Relaxed structures from a DFT study of the aqueous oxidation of the Si-Si bond of Si(OH)3-SiH2OH (a cluster model of silicon) by HO2⁻; 3 further explicit waters, multistep oxidation

They can include metastable forms and fragments. Learned potentials proposed many of the starting structures.

The reactants' complex (13 H, 9 O and 2 Si atoms, charge -1, singlet), relaxed in B3LYP-D4 in a continuum of water:
24
pbc="F F F"
O -0.768 -1.914 -1.277
Si -1.189 -1.538 0.289
O -1.925 -0.121 0.376
O -2.125 -2.859 0.703
Si 0.742 -1.551 1.645
O 1.553 -0.082 1.528
O -2.253 1.01 -1.933
O -1.055 0.53 -2.586
O 0.753 2.111 -1.44
O 2.858 0.392 -0.86
O -0.334 1.809 1.096
H -0.775 -1.128 -1.87
H -2.19 0.569 -1.013
H -2.44 -2.899 1.619
H 1.747 -2.575 1.253
H 0.412 -1.813 3.079
H 0.951 0.707 1.479
H -0.343 1.136 -2.214
H 0.364 2.164 -0.537
H 1.557 1.553 -1.313
H 2.497 0.186 0.035
H 3.716 0.812 -0.696
H -1.036 1.112 0.867
H -0.716 2.389 1.77

The products' complex (13 H, 9 O and 2 Si atoms, charge -1, singlet), relaxed in B3LYP-D4 in a continuum of water:
24
pbc="F F F"
O 1.55 -1.094 0.76
Si 0.054 -1.696 1.052
O 0.143 -2.932 2.131
O -0.561 -2.412 -0.273
Si -1.545 1 1.346
O -0.51 1.975 0.615
O -0.909 -0.516 1.62
O -1.585 -0.832 -2.173
O -0.106 1.416 -1.881
O 1.952 1.468 1.321
O 2.057 -0.361 -1.954
H 1.748 -0.146 1.021
H 0.654 -2.787 2.941
H -0.942 -1.829 -0.987
H -2.785 0.785 0.544
H -1.942 1.48 2.699
H -0.269 1.697 -0.914
H -2.504 -0.616 -1.952
H -0.268 2.197 -2.43
H -1.098 0.031 -2.12
H 1.02 1.753 1.043
H 2.547 1.835 0.651
H 1.345 0.314 -2.003
H 1.953 -0.73 -1.054

An intermediate (13 H, 9 O and 2 Si atoms, charge -1, singlet), relaxed in B3LYP-D4 in a continuum of water:
24
pbc="F F F"
O -0.138 -2.35 0.318
Si -0.792 -0.841 0.11
O -2.299 -0.997 0.76
O -1.021 -0.549 -1.526
Si 0.459 0.975 0.94
O 1.85 0.075 1.652
O -0.954 2.135 0.263
O -0.98 2.268 -1.187
O 2.53 -1.719 -0.193
O 1.505 -0.803 -2.595
O -3.435 1.476 0.905
H 0.829 -2.393 0.154
H -2.818 -0.16 0.863
H -0.176 -0.611 -2.041
H 1.384 1.653 -0.009
H 0.017 1.578 2.235
H 1.624 -0.436 2.444
H -1.117 1.342 -1.495
H 2.438 -1.042 0.54
H 3.378 -2.167 -0.058
H 1.992 -1.108 -1.792
H 1.88 0.067 -2.797
H -3.632 1.77 1.807
H -2.521 1.837 0.703

An intermediate (13 H, 9 O and 2 Si atoms, charge -1, singlet), relaxed in B3LYP-D4 in a continuum of water:
24
pbc="F F F"
O 1.376 -2.805 1.063
Si 0.202 -1.656 0.419
O -0.909 -2.885 0.083
O 1.253 -1.225 -0.842
Si 0.394 -0.518 2.483
O -0.513 0.85 2.834
O -0.985 -0.36 -0.095
O -1.659 -0.546 -1.387
O 0.7 3 -1.674
O 0.448 0.459 -2.809
O -0.908 2.221 0.421
H 0.99 -3.496 1.619
H -1.713 -2.557 -0.348
H 2.037 -1.792 -0.894
H 0.068 -1.458 3.596
H 1.84 -0.174 2.668
H -0.659 1.472 2.088
H -1.001 -0.147 -2.017
H 0.257 3.689 -2.192
H 0.098 2.827 -0.909
H 0.911 -0.115 -2.152
H 0.566 1.376 -2.469
H -1.807 2.58 0.369
H -0.985 1.261 0.147
